Relaxed structures from a DFT study of the Cu adatom on Al/Cu-terminated θ-CuAl2(101)

They can include metastable forms and reference structures, such as a clean host or a free molecule. Learned potentials proposed many of the starting structures, and made any amorphous part.

A slab (Al132Cu61), relaxed in r2SCAN with the first 108 atoms held:
193
Lattice="11.0825 -14.1902 0 12.1128 9.4601 0 0 0 24" pbc="T T F"
Al 13.085 -11.414 6.5
Al 9.391 -6.684 6.5
Al 14.266 -6.684 6.5
Al 19.141 -6.684 6.5
Al 5.697 -1.954 6.5
Al 10.572 -1.953 6.5
Al 15.447 -1.953 6.5
Al 20.323 -1.953 6.5
Al 6.878 2.777 6.5
Al 11.753 2.777 6.5
Al 16.628 2.777 6.5
Al 12.934 7.507 6.5
Cu 8.13 -8.881 6.84
Cu 13.005 -8.881 6.84
Cu 4.436 -4.151 6.84
Cu 9.311 -4.151 6.84
Cu 14.186 -4.151 6.84
Cu 19.061 -4.151 6.84
Cu 0.741 0.579 6.84
Cu 5.617 0.579 6.84
Cu 10.492 0.579 6.84
Cu 15.367 0.579 6.84
Cu 6.798 5.309 6.84
Cu 11.673 5.309 6.84
Al 10.567 -9.572 7.18
Al 15.443 -9.572 7.18
Al 6.873 -4.842 7.18
Al 11.748 -4.842 7.18
Al 16.624 -4.842 7.18
Al 21.499 -4.842 7.18
Al 3.179 -0.112 7.18
Al 8.054 -0.112 7.18
Al 12.93 -0.112 7.18
Al 17.805 -0.112 7.18
Al 9.235 4.618 7.18
Al 14.111 4.618 7.18
Al 10.567 -11.998 8.374
Al 6.873 -7.267 8.374
Al 11.748 -7.267 8.374
Al 16.624 -7.267 8.374
Al 3.179 -2.537 8.374
Al 8.054 -2.537 8.374
Al 12.93 -2.537 8.374
Al 17.805 -2.537 8.374
Al 4.36 2.193 8.374
Al 9.235 2.193 8.374
Al 14.111 2.193 8.374
Al 10.417 6.923 8.374
Cu 9.311 -7.959 8.714
Cu 14.186 -7.959 8.714
Cu 5.617 -3.229 8.714
Cu 10.492 -3.229 8.714
Cu 15.367 -3.229 8.714
Cu 20.242 -3.229 8.714
Cu 1.923 1.502 8.714
Cu 6.798 1.501 8.714
Cu 11.673 1.501 8.714
Cu 16.548 1.501 8.714
Cu 7.979 6.232 8.714
Cu 12.854 6.232 8.714
Al 8.05 -10.156 9.055
Al 12.925 -10.156 9.055
Al 4.355 -5.426 9.055
Al 9.231 -5.426 9.055
Al 14.106 -5.426 9.055
Al 18.981 -5.426 9.055
Al 0.661 -0.696 9.055
Al 5.537 -0.696 9.055
Al 10.412 -0.696 9.055
Al 15.287 -0.696 9.055
Al 6.718 4.034 9.055
Al 11.593 4.034 9.055
Al 10.572 -9.569 10.248
Al 15.447 -9.569 10.248
Al 6.878 -4.839 10.248
Al 11.753 -4.839 10.248
Al 16.628 -4.839 10.248
Al 21.504 -4.839 10.248
Al 3.184 -0.109 10.248
Al 8.059 -0.109 10.248
Al 12.934 -0.109 10.248
Al 17.81 -0.109 10.248
Al 9.24 4.621 10.248
Al 14.115 4.622 10.248
Cu 9.311 -11.766 10.588
Cu 5.617 -7.036 10.588
Cu 10.492 -7.036 10.588
Cu 15.367 -7.036 10.588
Cu 1.923 -2.306 10.588
Cu 6.798 -2.306 10.588
Cu 11.673 -2.306 10.588
Cu 16.548 -2.306 10.588
Cu 3.104 2.424 10.588
Cu 7.979 2.424 10.588
Cu 12.854 2.424 10.588
Cu 9.16 7.154 10.588
Al 11.749 -12.457 10.929
Al 8.054 -7.727 10.929
Al 12.93 -7.727 10.929
Al 17.805 -7.727 10.929
Al 4.36 -2.997 10.929
Al 9.236 -2.997 10.929
Al 14.111 -2.997 10.929
Al 18.986 -2.997 10.929
Al 5.541 1.733 10.929
Al 10.417 1.733 10.929
Al 15.292 1.733 10.929
Al 11.598 6.463 10.929
Al 12.964 -10.069 11.988
Al 8.134 -10.217 12.228
Al 19 -5.472 12.191
Al 4.425 -5.441 12.209
Al 9.258 -5.446 12.181
Al 14.13 -5.433 12.179
Al 0.704 -0.68 12.191
Al 5.582 -0.733 12.213
Al 10.468 -0.72 12.201
Al 15.313 -0.71 12.196
Al 6.777 4.019 12.193
Al 11.651 4.014 12.192
Al 15.475 -8.405 12.641
Cu 11.67 -6.081 12.63
Cu 16.538 -6.123 12.639
Cu 21.433 -6.082 12.618
Al 6.83 -3.656 12.646
Al 16.507 -3.664 12.63
Al 11.711 -3.638 12.643
Cu 8.011 -1.381 12.625
Cu 12.866 -1.359 12.634
Cu 17.702 -1.372 12.625
Cu 3.115 -1.348 12.635
Al 8.125 1.056 12.639
Al 12.926 1.085 12.649
Al 17.796 1.067 12.636
Cu 9.2 3.364 12.63
Cu 14.057 3.37 12.645
Al 9.227 5.805 12.637
Cu 10.667 -10.885 12.666
Cu 15.353 -10.84 12.667
Al 10.536 -8.41 12.654
Cu 6.837 -6.134 12.672
Al 3.138 1.091 12.683
Al 14.155 5.817 12.657
Al 21.555 -3.592 12.78
Al 18.967 -3.111 13.639
Al 13.059 -7.696 13.728
Al 5.71 1.669 13.66
Al 11.691 6.413 13.709
Al 8.14 -7.862 13.837
Al 17.905 -7.758 13.794
Al 9.279 -3.05 13.771
Al 14.137 -3.009 13.802
Al 10.499 1.729 13.806
Al 15.366 1.712 13.774
Al 4.419 -2.981 13.859
Cu 12.943 -11.434 13.958
Cu 9.352 -9.859 14.6
Cu 20.226 -4.875 14.61
Cu 6.94 -0.092 14.647
Cu 14.344 -9.484 14.694
Cu 5.747 -4.767 14.675
Cu 10.6 -4.766 14.683
Cu 15.425 -4.778 14.678
Cu 16.632 -0.051 14.654
Cu 11.806 -0.019 14.682
Cu 1.807 0.305 14.651
Cu 8.129 4.66 14.664
Cu 13.043 4.763 14.705
Al 8.139 -5.303 14.836
Al 17.785 -5.26 14.847
Al 12.974 -5.201 14.848
Al 9.338 -0.513 14.846
Al 4.345 -0.445 14.848
Al 10.547 4.248 14.847
Al 11.585 8.839 14.829
Al 10.941 -12.14 14.942
Al 1.922 -2.192 14.948
Al 18.959 -0.583 14.857
Al 14.179 -0.491 14.855
Al 5.665 4.188 14.87
Al 15.401 4.202 14.858
Al 11.777 -9.57 14.992
Al 5.663 -7.183 15.038
Al 10.512 -7.161 15.021
Al 16.536 -2.451 15.033
Al 11.655 -2.417 15.045
Al 12.898 2.348 15.036
Al 15.46 -7.188 15.051
Al 6.855 -2.471 15.077
Al 8.035 2.251 15.058
Al 9.295 6.945 15.076
Al 3.716 2.213 15.306
Al 20.586 -2.598 15.608

A slab (Al132Cu61), relaxed in r2SCAN with the first 108 atoms held:
193
Lattice="11.0825 -14.1902 0 12.1128 9.4601 0 0 0 24" pbc="T T F"
Al 13.085 -11.414 6.5
Al 9.391 -6.684 6.5
Al 14.266 -6.684 6.5
Al 19.141 -6.684 6.5
Al 5.697 -1.954 6.5
Al 10.572 -1.953 6.5
Al 15.447 -1.953 6.5
Al 20.323 -1.953 6.5
Al 6.878 2.777 6.5
Al 11.753 2.777 6.5
Al 16.628 2.777 6.5
Al 12.934 7.507 6.5
Cu 8.13 -8.881 6.84
Cu 13.005 -8.881 6.84
Cu 4.436 -4.151 6.84
Cu 9.311 -4.151 6.84
Cu 14.186 -4.151 6.84
Cu 19.061 -4.151 6.84
Cu 0.741 0.579 6.84
Cu 5.617 0.579 6.84
Cu 10.492 0.579 6.84
Cu 15.367 0.579 6.84
Cu 6.798 5.309 6.84
Cu 11.673 5.309 6.84
Al 10.567 -9.572 7.18
Al 15.443 -9.572 7.18
Al 6.873 -4.842 7.18
Al 11.748 -4.842 7.18
Al 16.624 -4.842 7.18
Al 21.499 -4.842 7.18
Al 3.179 -0.112 7.18
Al 8.054 -0.112 7.18
Al 12.93 -0.112 7.18
Al 17.805 -0.112 7.18
Al 9.235 4.618 7.18
Al 14.111 4.618 7.18
Al 10.567 -11.998 8.374
Al 6.873 -7.267 8.374
Al 11.748 -7.267 8.374
Al 16.624 -7.267 8.374
Al 3.179 -2.537 8.374
Al 8.054 -2.537 8.374
Al 12.93 -2.537 8.374
Al 17.805 -2.537 8.374
Al 4.36 2.193 8.374
Al 9.235 2.193 8.374
Al 14.111 2.193 8.374
Al 10.417 6.923 8.374
Cu 9.311 -7.959 8.714
Cu 14.186 -7.959 8.714
Cu 5.617 -3.229 8.714
Cu 10.492 -3.229 8.714
Cu 15.367 -3.229 8.714
Cu 20.242 -3.229 8.714
Cu 1.923 1.502 8.714
Cu 6.798 1.501 8.714
Cu 11.673 1.501 8.714
Cu 16.548 1.501 8.714
Cu 7.979 6.232 8.714
Cu 12.854 6.232 8.714
Al 8.05 -10.156 9.055
Al 12.925 -10.156 9.055
Al 4.355 -5.426 9.055
Al 9.231 -5.426 9.055
Al 14.106 -5.426 9.055
Al 18.981 -5.426 9.055
Al 0.661 -0.696 9.055
Al 5.537 -0.696 9.055
Al 10.412 -0.696 9.055
Al 15.287 -0.696 9.055
Al 6.718 4.034 9.055
Al 11.593 4.034 9.055
Al 10.572 -9.569 10.248
Al 15.447 -9.569 10.248
Al 6.878 -4.839 10.248
Al 11.753 -4.839 10.248
Al 16.628 -4.839 10.248
Al 21.504 -4.839 10.248
Al 3.184 -0.109 10.248
Al 8.059 -0.109 10.248
Al 12.934 -0.109 10.248
Al 17.81 -0.109 10.248
Al 9.24 4.621 10.248
Al 14.115 4.622 10.248
Cu 9.311 -11.766 10.588
Cu 5.617 -7.036 10.588
Cu 10.492 -7.036 10.588
Cu 15.367 -7.036 10.588
Cu 1.923 -2.306 10.588
Cu 6.798 -2.306 10.588
Cu 11.673 -2.306 10.588
Cu 16.548 -2.306 10.588
Cu 3.104 2.424 10.588
Cu 7.979 2.424 10.588
Cu 12.854 2.424 10.588
Cu 9.16 7.154 10.588
Al 11.749 -12.457 10.929
Al 8.054 -7.727 10.929
Al 12.93 -7.727 10.929
Al 17.805 -7.727 10.929
Al 4.36 -2.997 10.929
Al 9.236 -2.997 10.929
Al 14.111 -2.997 10.929
Al 18.986 -2.997 10.929
Al 5.541 1.733 10.929
Al 10.417 1.733 10.929
Al 15.292 1.733 10.929
Al 11.598 6.463 10.929
Al 0.607 -0.651 11.798
Al 8.125 -10.188 12.217
Al 12.976 -10.192 12.198
Al 4.416 -5.454 12.191
Al 19.038 -5.462 12.215
Al 9.29 -5.449 12.197
Al 14.141 -5.443 12.205
Al 5.577 -0.71 12.196
Al 10.464 -0.73 12.192
Al 15.33 -0.709 12.203
Al 6.77 4.007 12.199
Al 11.644 4.044 12.226
Al 10.592 -8.433 12.642
Al 15.405 -8.387 12.629
Cu 6.841 -6.118 12.632
Cu 11.687 -6.096 12.627
Cu 16.546 -6.094 12.635
Al 6.929 -3.676 12.634
Al 11.735 -3.65 12.641
Al 21.372 -3.662 12.644
Al 16.561 -3.636 12.645
Cu 8.01 -1.37 12.632
Cu 12.87 -1.363 12.621
Cu 17.729 -1.344 12.622
Al 8.055 1.079 12.638
Al 12.971 1.088 12.639
Al 17.796 1.089 12.64
Cu 9.192 3.364 12.646
Cu 14.062 3.435 12.649
Cu 10.554 -10.926 12.72
Cu 3.066 -1.365 12.678
Al 3.186 1.07 12.685
Cu 4.31 3.344 12.658
Al 9.332 5.821 12.706
Al 13.827 5.942 12.778
Cu 10.447 8.06 12.766
Al 4.494 -3.062 13.644
Al 8.16 -7.781 13.748
Al 17.863 -7.792 13.712
Al 10.529 1.655 13.718
Al 11.8 -12.758 13.845
Al 12.985 -7.73 13.782
Al 9.309 -3.03 13.784
Al 14.141 -3.006 13.776
Al 18.953 -2.955 13.834
Al 5.623 1.671 13.815
Al 15.373 1.75 13.778
Cu 12.976 8.173 14.029
Al 11.462 6.443 14.434
Cu 5.771 -4.8 14.634
Cu 20.134 -4.785 14.567
Cu 11.822 -0.092 14.646
Cu 9.467 -9.519 14.686
Cu 14.328 -9.412 14.679
Cu 10.599 -4.796 14.663
Cu 15.425 -4.75 14.673
Cu 7.015 -0.032 14.682
Cu 16.685 -0.007 14.671
Cu 12.92 4.569 14.709
Cu 8.072 4.67 14.652
Al 11.863 -10.007 14.82
Al 8.148 -5.263 14.849
Al 17.765 -5.252 14.842
Al 14.218 -0.477 14.846
Al 5.61 4.197 14.849
Al 15.378 4.292 14.834
Al 12.98 -5.213 14.856
Al 4.648 -0.661 14.938
Al 9.374 -0.527 14.853
Al 19.082 -0.462 14.87
Al 10.449 4.052 14.917
Al 10.538 -7.195 15.049
Al 15.422 -7.141 15.032
Al 6.857 -2.46 15.031
Al 21.412 -2.451 15.036
Al 3.145 2.437 15.049
Al 5.695 -7.178 15.053
Al 11.675 -2.476 15.07
Al 16.484 -2.403 15.058
Cu 2.415 0.137 15.063
Al 12.89 2.181 15.105
Al 8.082 2.277 15.051
Al 20.057 -7.133 15.155
Al 22.341 -5.065 15.295
Al 2.483 -2.517 15.295

A slab (Al132Cu61), relaxed in r2SCAN with the first 108 atoms held:
193
Lattice="11.0825 -14.1902 0 12.1128 9.4601 0 0 0 24" pbc="T T F"
Al 13.085 -11.414 6.5
Al 9.391 -6.684 6.5
Al 14.266 -6.684 6.5
Al 19.141 -6.684 6.5
Al 5.697 -1.954 6.5
Al 10.572 -1.953 6.5
Al 15.447 -1.953 6.5
Al 20.323 -1.953 6.5
Al 6.878 2.777 6.5
Al 11.753 2.777 6.5
Al 16.628 2.777 6.5
Al 12.934 7.507 6.5
Cu 8.13 -8.881 6.84
Cu 13.005 -8.881 6.84
Cu 4.436 -4.151 6.84
Cu 9.311 -4.151 6.84
Cu 14.186 -4.151 6.84
Cu 19.061 -4.151 6.84
Cu 0.741 0.579 6.84
Cu 5.617 0.579 6.84
Cu 10.492 0.579 6.84
Cu 15.367 0.579 6.84
Cu 6.798 5.309 6.84
Cu 11.673 5.309 6.84
Al 10.567 -9.572 7.18
Al 15.443 -9.572 7.18
Al 6.873 -4.842 7.18
Al 11.748 -4.842 7.18
Al 16.624 -4.842 7.18
Al 21.499 -4.842 7.18
Al 3.179 -0.112 7.18
Al 8.054 -0.112 7.18
Al 12.93 -0.112 7.18
Al 17.805 -0.112 7.18
Al 9.235 4.618 7.18
Al 14.111 4.618 7.18
Al 10.567 -11.998 8.374
Al 6.873 -7.267 8.374
Al 11.748 -7.267 8.374
Al 16.624 -7.267 8.374
Al 3.179 -2.537 8.374
Al 8.054 -2.537 8.374
Al 12.93 -2.537 8.374
Al 17.805 -2.537 8.374
Al 4.36 2.193 8.374
Al 9.235 2.193 8.374
Al 14.111 2.193 8.374
Al 10.417 6.923 8.374
Cu 9.311 -7.959 8.714
Cu 14.186 -7.959 8.714
Cu 5.617 -3.229 8.714
Cu 10.492 -3.229 8.714
Cu 15.367 -3.229 8.714
Cu 20.242 -3.229 8.714
Cu 1.923 1.502 8.714
Cu 6.798 1.501 8.714
Cu 11.673 1.501 8.714
Cu 16.548 1.501 8.714
Cu 7.979 6.232 8.714
Cu 12.854 6.232 8.714
Al 8.05 -10.156 9.055
Al 12.925 -10.156 9.055
Al 4.355 -5.426 9.055
Al 9.231 -5.426 9.055
Al 14.106 -5.426 9.055
Al 18.981 -5.426 9.055
Al 0.661 -0.696 9.055
Al 5.537 -0.696 9.055
Al 10.412 -0.696 9.055
Al 15.287 -0.696 9.055
Al 6.718 4.034 9.055
Al 11.593 4.034 9.055
Al 10.572 -9.569 10.248
Al 15.447 -9.569 10.248
Al 6.878 -4.839 10.248
Al 11.753 -4.839 10.248
Al 16.628 -4.839 10.248
Al 21.504 -4.839 10.248
Al 3.184 -0.109 10.248
Al 8.059 -0.109 10.248
Al 12.934 -0.109 10.248
Al 17.81 -0.109 10.248
Al 9.24 4.621 10.248
Al 14.115 4.622 10.248
Cu 9.311 -11.766 10.588
Cu 5.617 -7.036 10.588
Cu 10.492 -7.036 10.588
Cu 15.367 -7.036 10.588
Cu 1.923 -2.306 10.588
Cu 6.798 -2.306 10.588
Cu 11.673 -2.306 10.588
Cu 16.548 -2.306 10.588
Cu 3.104 2.424 10.588
Cu 7.979 2.424 10.588
Cu 12.854 2.424 10.588
Cu 9.16 7.154 10.588
Al 11.749 -12.457 10.929
Al 8.054 -7.727 10.929
Al 12.93 -7.727 10.929
Al 17.805 -7.727 10.929
Al 4.36 -2.997 10.929
Al 9.236 -2.997 10.929
Al 14.111 -2.997 10.929
Al 18.986 -2.997 10.929
Al 5.541 1.733 10.929
Al 10.417 1.733 10.929
Al 15.292 1.733 10.929
Al 11.598 6.463 10.929
Al 5.473 -0.652 11.807
Al 8.123 -10.194 12.211
Al 9.27 -5.457 12.18
Al 18.994 -5.461 12.188
Al 4.424 -5.423 12.212
Al 14.149 -5.427 12.181
Al 0.699 -0.718 12.19
Al 10.434 -0.719 12.204
Al 15.328 -0.728 12.186
Al 6.777 3.996 12.193
Al 11.654 4.007 12.195
Al 13.014 -10.183 12.269
Cu 10.588 -10.841 12.526
Al 10.619 -8.408 12.645
Al 15.524 -8.444 12.631
Cu 11.702 -6.099 12.622
Cu 16.544 -6.102 12.618
Cu 21.42 -6.077 12.611
Al 11.757 -3.657 12.634
Al 16.52 -3.648 12.632
Cu 12.874 -1.358 12.618
Cu 17.721 -1.371 12.614
Al 2.94 1.118 12.63
Al 12.939 1.086 12.641
Al 17.878 1.069 12.631
Cu 14.08 3.375 12.643
Al 9.222 5.798 12.619
Cu 6.838 -6.061 12.682
Al 21.491 -3.583 12.731
Cu 7.898 -1.364 12.701
Al 8.037 1.078 12.675
Cu 4.342 3.251 12.736
Cu 9.195 3.339 12.655
Al 14.255 5.838 12.73
Al 6.521 -3.508 12.76
Cu 3.194 -1.368 12.79
Al 13.108 -7.701 13.705
Al 9.314 -3.078 13.659
Al 18.953 -3.077 13.69
Al 15.425 1.659 13.709
Al 11.664 6.397 13.683
Al 8.206 -7.821 13.803
Al 17.912 -7.722 13.764
Al 14.137 -2.995 13.807
Al 10.494 1.658 13.816
Al 5.54 1.422 13.902
Cu 5.608 -1.194 14.081
Al 11.269 -12.054 14.532
Cu 1.607 0.227 14.487
Cu 9.521 -9.77 14.594
Cu 20.168 -4.882 14.595
Cu 10.591 -4.827 14.624
Al 4.157 -2.953 14.634
Cu 16.724 -0.068 14.647
Cu 14.421 -9.433 14.674
Cu 5.672 -4.826 14.721
Cu 15.406 -4.779 14.659
Cu 11.901 -0.034 14.68
Cu 12.99 4.711 14.655
Cu 8.144 4.757 14.655
Al 8.108 -5.232 14.826
Al 19.089 -0.564 14.837
Al 5.696 4.173 14.815
Al 10.52 4.19 14.84
Al 11.451 8.927 14.843
Al 12.971 -5.207 14.85
Al 17.755 -5.237 14.853
Al 14.264 -0.496 14.857
Al 15.354 4.029 14.9
Al 14.054 -11.808 14.999
Al 10.605 -7.216 15.039
Al 15.513 -7.172 15.043
Al 11.675 -2.472 15.038
Al 16.516 -2.453 15.045
Al 9.539 -0.683 14.954
Cu 7.327 0.123 14.987
Al 12.959 2.307 15.037
Al 11.984 -9.622 15.063
Al 5.723 -7.242 15.057
Al 8.014 2.426 15.051
Al 9.295 6.956 15.069
Al 13.781 7.28 15.068
Al 7.248 -2.526 15.253
Al 3.791 -0.272 15.27
Al 20.886 -2.616 15.394

A slab (Al132Cu61), relaxed in r2SCAN with the first 108 atoms held:
193
Lattice="11.0825 -14.1902 0 12.1128 9.4601 0 0 0 24" pbc="T T F"
Al 13.085 -11.414 6.5
Al 9.391 -6.684 6.5
Al 14.266 -6.684 6.5
Al 19.141 -6.684 6.5
Al 5.697 -1.954 6.5
Al 10.572 -1.953 6.5
Al 15.447 -1.953 6.5
Al 20.323 -1.953 6.5
Al 6.878 2.777 6.5
Al 11.753 2.777 6.5
Al 16.628 2.777 6.5
Al 12.934 7.507 6.5
Cu 8.13 -8.881 6.84
Cu 13.005 -8.881 6.84
Cu 4.436 -4.151 6.84
Cu 9.311 -4.151 6.84
Cu 14.186 -4.151 6.84
Cu 19.061 -4.151 6.84
Cu 0.741 0.579 6.84
Cu 5.617 0.579 6.84
Cu 10.492 0.579 6.84
Cu 15.367 0.579 6.84
Cu 6.798 5.309 6.84
Cu 11.673 5.309 6.84
Al 10.567 -9.572 7.18
Al 15.443 -9.572 7.18
Al 6.873 -4.842 7.18
Al 11.748 -4.842 7.18
Al 16.624 -4.842 7.18
Al 21.499 -4.842 7.18
Al 3.179 -0.112 7.18
Al 8.054 -0.112 7.18
Al 12.93 -0.112 7.18
Al 17.805 -0.112 7.18
Al 9.235 4.618 7.18
Al 14.111 4.618 7.18
Al 10.567 -11.998 8.374
Al 6.873 -7.267 8.374
Al 11.748 -7.267 8.374
Al 16.624 -7.267 8.374
Al 3.179 -2.537 8.374
Al 8.054 -2.537 8.374
Al 12.93 -2.537 8.374
Al 17.805 -2.537 8.374
Al 4.36 2.193 8.374
Al 9.235 2.193 8.374
Al 14.111 2.193 8.374
Al 10.417 6.923 8.374
Cu 9.311 -7.959 8.714
Cu 14.186 -7.959 8.714
Cu 5.617 -3.229 8.714
Cu 10.492 -3.229 8.714
Cu 15.367 -3.229 8.714
Cu 20.242 -3.229 8.714
Cu 1.923 1.502 8.714
Cu 6.798 1.501 8.714
Cu 11.673 1.501 8.714
Cu 16.548 1.501 8.714
Cu 7.979 6.232 8.714
Cu 12.854 6.232 8.714
Al 8.05 -10.156 9.055
Al 12.925 -10.156 9.055
Al 4.355 -5.426 9.055
Al 9.231 -5.426 9.055
Al 14.106 -5.426 9.055
Al 18.981 -5.426 9.055
Al 0.661 -0.696 9.055
Al 5.537 -0.696 9.055
Al 10.412 -0.696 9.055
Al 15.287 -0.696 9.055
Al 6.718 4.034 9.055
Al 11.593 4.034 9.055
Al 10.572 -9.569 10.248
Al 15.447 -9.569 10.248
Al 6.878 -4.839 10.248
Al 11.753 -4.839 10.248
Al 16.628 -4.839 10.248
Al 21.504 -4.839 10.248
Al 3.184 -0.109 10.248
Al 8.059 -0.109 10.248
Al 12.934 -0.109 10.248
Al 17.81 -0.109 10.248
Al 9.24 4.621 10.248
Al 14.115 4.622 10.248
Cu 9.311 -11.766 10.588
Cu 5.617 -7.036 10.588
Cu 10.492 -7.036 10.588
Cu 15.367 -7.036 10.588
Cu 1.923 -2.306 10.588
Cu 6.798 -2.306 10.588
Cu 11.673 -2.306 10.588
Cu 16.548 -2.306 10.588
Cu 3.104 2.424 10.588
Cu 7.979 2.424 10.588
Cu 12.854 2.424 10.588
Cu 9.16 7.154 10.588
Al 11.749 -12.457 10.929
Al 8.054 -7.727 10.929
Al 12.93 -7.727 10.929
Al 17.805 -7.727 10.929
Al 4.36 -2.997 10.929
Al 9.236 -2.997 10.929
Al 14.111 -2.997 10.929
Al 18.986 -2.997 10.929
Al 5.541 1.733 10.929
Al 10.417 1.733 10.929
Al 15.292 1.733 10.929
Al 11.598 6.463 10.929
Al 8.1 -10.171 12.202
Al 12.933 -10.17 12.189
Al 4.431 -5.44 12.196
Al 9.288 -5.44 12.2
Al 14.159 -5.441 12.2
Al 19.028 -5.44 12.201
Al 0.695 -0.715 12.208
Al 5.574 -0.735 12.191
Al 10.477 -0.727 12.193
Al 15.354 -0.719 12.198
Al 6.746 4 12.223
Al 11.672 4.031 12.196
Cu 10.492 -10.831 12.646
Cu 15.313 -10.826 12.619
Al 10.572 -8.382 12.643
Al 15.471 -8.391 12.646
Cu 6.832 -6.085 12.646
Cu 11.694 -6.094 12.643
Cu 16.573 -6.091 12.642
Al 11.75 -3.65 12.645
Al 21.467 -3.652 12.648
Al 6.886 -3.635 12.649
Al 16.609 -3.647 12.646
Cu 3.108 -1.366 12.646
Cu 12.893 -1.377 12.637
Cu 17.753 -1.359 12.637
Al 3.034 1.083 12.633
Al 13.048 1.057 12.645
Al 17.834 1.082 12.646
Cu 14.101 3.37 12.626
Al 14.134 5.81 12.64
Cu 8 -1.339 12.66
Al 8.053 1.115 12.726
Cu 9.199 3.373 12.7
Al 9.249 5.807 12.66
Cu 10.357 8.087 12.654
Al 10.652 1.691 13.623
Al 5.423 1.588 13.698
Al 11.766 -12.484 13.823
Al 8.149 -7.741 13.771
Al 13.018 -7.743 13.765
Al 17.916 -7.743 13.783
Al 4.454 -3.018 13.762
Al 9.317 -3.021 13.766
Al 14.186 -3.025 13.789
Al 19.04 -3.01 13.778
Al 15.422 1.717 13.78
Al 11.708 6.442 13.78
Cu 7.288 2.684 14.475
Cu 9.447 -9.479 14.684
Cu 14.277 -9.509 14.662
Cu 10.626 -4.756 14.682
Cu 15.483 -4.783 14.681
Cu 5.784 -4.732 14.69
Cu 20.349 -4.744 14.678
Cu 2.009 -0.05 14.698
Cu 11.888 -0.018 14.704
Cu 16.727 -0.025 14.69
Cu 6.965 0.075 14.749
Cu 13.049 4.708 14.664
Al 17.877 -5.208 14.849
Al 9.392 -0.527 14.838
Cu 8.243 4.801 14.803
Al 11.822 -9.944 14.854
Al 8.16 -5.229 14.86
Al 13.011 -5.233 14.856
Al 4.418 -0.556 14.887
Al 14.266 -0.504 14.863
Al 19.102 -0.494 14.858
Al 10.634 4.2 14.898
Al 15.43 4.228 14.855
Al 5.558 4.317 14.861
Al 11.649 8.945 14.873
Al 10.548 -7.157 15.043
Al 15.436 -7.188 15.044
Al 5.692 -7.14 15.049
Al 11.694 -2.417 15.039
Al 16.569 -2.429 15.047
Al 6.823 -2.343 15.019
Al 12.997 2.304 15.042
Al 9.301 -11.874 15.057
Al 2.01 -2.446 15.059
Al 3.057 2.293 15.053
Al 9.258 7.063 15.069
Al 9.142 2.117 15.772
